Relaxed crystal structures

SrRh6As4 (P-6m2), relaxed in PBE:
{"group": "P-6m2", "cell": {"a": 7.287, "c": 3.868}, "sites": [["Sr", "1a", 0, 0, 0], ["Rh", "3j", 0.5349, 0.4651, 0], ["Rh", "3k", 0.2021, 0.7979, 0.5], ["As", "1c", "1/3", "2/3", 0], ["As", "3k", 0.8088, 0.1912, 0.5]]}

SrRu2As2 (I4/mmm), relaxed in PBE:
{"group": "I4/mmm", "cell": {"a": 4.204, "c": 11.37}, "sites": [["Sr", "2a", 0, 0, 0], ["Ru", "4d", 0, 0.5, 0.25], ["As", "4e", 0, 0, 0.3582]]}

SrRu6As4 (P-6m2), relaxed in PBE:
{"group": "P-6m2", "cell": {"a": 7.228, "c": 3.874}, "sites": [["Sr", "1a", 0, 0, 0], ["Ru", "3j", 0.537, 0.463, 0], ["Ru", "3k", 0.2041, 0.7959, 0.5], ["As", "1c", "1/3", "2/3", 0], ["As", "3k", 0.8088, 0.1912, 0.5]]}

SrRu6BAs3 (P-6m2), relaxed in PBE:
{"group": "P-6m2", "cell": {"a": 7.135, "c": 3.764}, "sites": [["Sr", "1a", 0, 0, 0], ["Ru", "3j", 0.5315, 0.4685, 0], ["Ru", "3k", 0.2124, 0.7876, 0.5], ["B", "1c", "1/3", "2/3", 0], ["As", "3k", 0.8083, 0.1917, 0.5]]}

SrRu6AlAs3 (P-6m2), relaxed in PBE:
{"group": "P-6m2", "cell": {"a": 7.267, "c": 3.835}, "sites": [["Sr", "1a", 0, 0, 0], ["Ru", "3j", 0.5392, 0.4608, 0], ["Ru", "3k", 0.2033, 0.7967, 0.5], ["Al", "1c", "1/3", "2/3", 0], ["As", "3k", 0.809, 0.191, 0.5]]}

SrNi5As3 (Cmcm), relaxed in PBE:
{"group": "Cmcm", "cell": {"a": 3.769, "b": 12.253, "c": 11.965}, "sites": [["Sr", "4c", 0, 0.8356, 0.25], ["Ni", "4a", 0, 0, 0], ["Ni", "8f", 0, 0.5481, 0.1448], ["Ni", "8f", 0, 0.193, 0.067], ["As", "4c", 0, 0.1128, 0.25], ["As", "8f", 0, 0.379, 0.0404]]}

SrRu3Rh3As4 (P-6m2), relaxed in PBE:
{"group": "P-6m2", "cell": {"a": 7.256, "c": 3.876}, "sites": [["Sr", "1a", 0, 0, 0], ["Rh", "3j", 0.5346, 0.4654, 0], ["Ru", "3k", 0.2045, 0.7955, 0.5], ["As", "1c", "1/3", "2/3", 0], ["As", "3k", 0.8111, 0.1889, 0.5]]}

SrCo3Ru3As4 (P-6m2), relaxed in PBE:
{"group": "P-6m2", "cell": {"a": 7.011, "c": 3.832}, "sites": [["Sr", "1a", 0, 0, 0], ["Ru", "3j", 0.5327, 0.4673, 0], ["Co", "3k", 0.2063, 0.7937, 0.5], ["As", "1c", "1/3", "2/3", 0], ["As", "3k", 0.811, 0.189, 0.5]]}

SrPt2As2 (P4/nmm), relaxed in PBE:
{"group": "P4/nmm", "origin": 2, "cell": {"a": 4.537, "c": 9.961}, "sites": [["Sr", "2c", 0.25, 0.25, 0.749], ["Pt", "2a", 0.75, 0.25, 0], ["Pt", "2c", 0.25, 0.25, 0.3812], ["As", "2b", 0.75, 0.25, 0.5], ["As", "2c", 0.25, 0.25, 0.1281]]}

SrRu3Ir3As4 (P-6m2), relaxed in PBE:
{"group": "P-6m2", "cell": {"a": 7.211, "c": 3.94}, "sites": [["Sr", "1a", 0, 0, 0], ["Ru", "3j", 0.533, 0.467, 0], ["Ir", "3k", 0.2008, 0.7992, 0.5], ["As", "1c", "1/3", "2/3", 0], ["As", "3k", 0.8062, 0.1938, 0.5]]}

SrRu4Rh2As4 (Amm2), relaxed in PBE:
{"group": "Amm2", "cell": {"a": 3.883, "b": 7.241, "c": 12.48}, "sites": [["Sr", "2a", 0, 0, 0], ["Ru", "2a", 0, 0, 0.5343], ["Ru", "4d", 0, 0.8032, 0.7326], ["Ru", "2b", 0.5, 0, 0.2038], ["Rh", "4e", 0.5, 0.3012, 0.8997], ["As", "2a", 0, 0, 0.3308], ["As", "2b", 0.5, 0, 0.8057], ["As", "4e", 0.5, 0.2878, 0.0984]]}

SrPd2As2 (I4/mmm), relaxed in PBE:
{"group": "I4/mmm", "cell": {"a": 4.444, "c": 10.322}, "sites": [["Sr", "2a", 0, 0, 0], ["Pd", "4d", 0, 0.5, 0.25], ["As", "4e", 0, 0, 0.3748]]}

SrOs3Ir3As4 (P-6m2), relaxed in PBE:
{"group": "P-6m2", "cell": {"a": 7.195, "c": 3.983}, "sites": [["Sr", "1a", 0, 0, 0], ["Os", "3j", 0.533, 0.467, 0], ["Ir", "3k", 0.1998, 0.8002, 0.5], ["As", "1c", "1/3", "2/3", 0], ["As", "3k", 0.8068, 0.1932, 0.5]]}
